Relaxed structures: Pm-3m YPt3(100) on Pm-3m BaSnO3(100)

1 cell of YPt3(100) on 1 of BaSnO3(100), with [001] along [010]; the film is strained by +0.9% and +0.9% in the plane and −0.8% along its normal. The learned potential PET-MAD placed the film on the substrate, for up to three pairs of terminations. DFT then relaxed up to 6 Å on each side of the interface, with the rest of the substrate held and the rest of the film rigid, and the same atoms of each slab alone.

The interface (5 Ba, 15 O, 9 Pt, 5 Sn and 3 Y atoms), relaxed in r2SCAN+rVV10:
37
Lattice="4.1233 0 0 0 4.1233 0 0 0 44.8" pbc="T T F"
O 2.059 2.06 6.956
Ba 0.001 4.122 7.08
O 0 2.06 9.016
Sn 2.061 2.059 8.995
O 2.062 4.122 9.017
O 2.061 2.062 11.066
Ba 4.121 4.12 11.095
O 2.062 0 13.129
O 0 2.062 13.129
Sn 2.062 2.062 13.129
Ba 0 0 15.191
O 2.062 2.062 15.191
O 2.062 0 17.252
O 0 2.062 17.252
Sn 2.062 2.062 17.252
Ba 0 0 19.314
O 2.062 2.062 19.314
O 2.063 0 21.378
O 0 2.062 21.378
Sn 2.062 2.062 21.382
Ba 0.001 0 23.402
O 2.061 2.062 23.45
O 2.081 0 25.503
O 0.003 2.055 25.504
Sn 2.062 2.062 25.55
Y 4.106 0.008 27.303
Pt 2.049 2.068 28.137
Pt 2.049 0.006 29.828
Pt 4.111 2.068 29.828
Y 4.11 0.007 31.854
Pt 2.049 2.068 31.856
Pt 2.049 0.005 33.87
Pt 4.109 2.07 33.87
Y 4.112 0.008 35.906
Pt 2.048 2.07 35.884
Pt 2.049 0.006 37.833
Pt 4.109 2.071 37.833

The strained slab of Pm-3m YPt3(100) alone (9 Pt and 3 Y atoms), relaxed in r2SCAN+rVV10:
12
Lattice="4.1233 0 0 0 4.1233 0 0 0 24" pbc="T T F"
Y 4.111 0.006 6.992
Pt 2.049 2.068 7.228
Pt 2.049 0.006 9.082
Pt 4.111 2.067 9.082
Y 4.111 0.006 11.114
Pt 2.049 2.067 11.094
Pt 2.05 0.004 13.123
Pt 4.11 2.068 13.123
Pt 2.049 2.068 15.138
Y 4.113 0.007 15.159
Pt 2.05 0.005 17.086
Pt 4.11 2.07 17.086

The interface (5 Ba, 15 O, 9 Pt, 5 Sn and 3 Y atoms), relaxed in r2SCAN+rVV10:
37
Lattice="4.1233 0 0 0 4.1233 0 0 0 44.8" pbc="T T F"
Sn 2.06 2.06 6.835
O 4.122 2.059 6.816
O 2.064 4.122 6.816
Ba 4.122 4.12 8.808
O 2.062 2.061 8.861
O 0.001 2.061 10.917
Sn 2.062 2.06 10.923
O 2.064 4.122 10.918
Ba 0 0 12.978
O 2.062 2.062 12.978
O 2.062 0 15.039
O 0 2.062 15.039
Sn 2.062 2.062 15.039
Ba 0 0 17.101
O 2.062 2.062 17.101
O 2.062 0 19.163
O 0 2.062 19.163
Sn 2.062 2.062 19.163
Ba 0 0.001 21.184
O 2.062 2.062 21.238
O 2.062 0.002 23.284
O 0 2.063 23.284
Sn 2.062 2.063 23.299
Ba 0 0.002 25.175
O 2.062 2.064 25.409
Y 2.062 2.065 27.676
Pt 0 0.004 28.193
Pt 2.062 0.004 29.939
Pt 0 2.066 29.939
Pt 0 0.004 31.965
Y 2.062 2.066 31.969
Pt 2.061 0.006 33.984
Pt 0 2.064 33.983
Pt 0 0.006 35.998
Y 2.064 2.067 36.019
Pt 2.06 0.007 37.946
Pt 0.001 2.065 37.946

The interface (5 Ba, 15 O, 9 Pt, 5 Sn and 3 Y atoms), relaxed in r2SCAN+rVV10:
37
Lattice="4.1233 0 0 0 4.1233 0 0 0 44.8" pbc="T T F"
O 2.059 2.06 6.94
Ba 0.001 4.122 7.064
O 0 2.06 9
Sn 2.061 2.059 8.979
O 2.062 4.122 9
O 2.061 2.062 11.05
Ba 4.121 4.12 11.079
O 2.062 0 13.113
O 0 2.062 13.113
Sn 2.062 2.062 13.113
Ba 0 0 15.174
O 2.062 2.062 15.174
O 2.062 0 17.236
O 0 2.062 17.236
Sn 2.062 2.062 17.236
Ba 0 0 19.298
O 2.062 2.062 19.298
O 0.002 2.062 21.353
Sn 2.063 2.06 21.356
O 2.061 4.121 21.353
Ba 4.122 0.001 23.409
O 2.074 2.05 23.418
O 0.022 2.102 25.362
O 2.021 4.101 25.361
Sn 2.063 2.061 25.477
Pt 1.756 0.385 27.642
Pt 3.736 2.365 27.642
Y 3.862 0.259 29.591
Pt 1.831 2.29 29.663
Pt 1.828 0.217 31.625
Pt 3.905 2.293 31.625
Y 3.901 0.22 33.646
Pt 1.84 2.283 33.625
Pt 1.838 0.222 35.691
Pt 3.902 2.283 35.689
Pt 1.838 2.281 37.55
Y 3.899 0.221 37.844

The strained slab of Pm-3m YPt3(100) alone (9 Pt and 3 Y atoms), relaxed in r2SCAN+rVV10:
12
Lattice="4.1233 0 0 0 4.1233 0 0 0 24" pbc="T T F"
Pt 1.87 0.189 6.94
Pt 3.932 2.251 6.94
Y 3.932 0.19 8.818
Pt 1.87 2.251 8.866
Pt 1.871 0.19 10.862
Pt 3.932 2.251 10.862
Y 3.932 0.189 12.887
Pt 1.871 2.252 12.866
Pt 1.87 0.191 14.932
Pt 3.933 2.252 14.931
Pt 1.87 2.251 16.791
Y 3.93 0.19 17.086
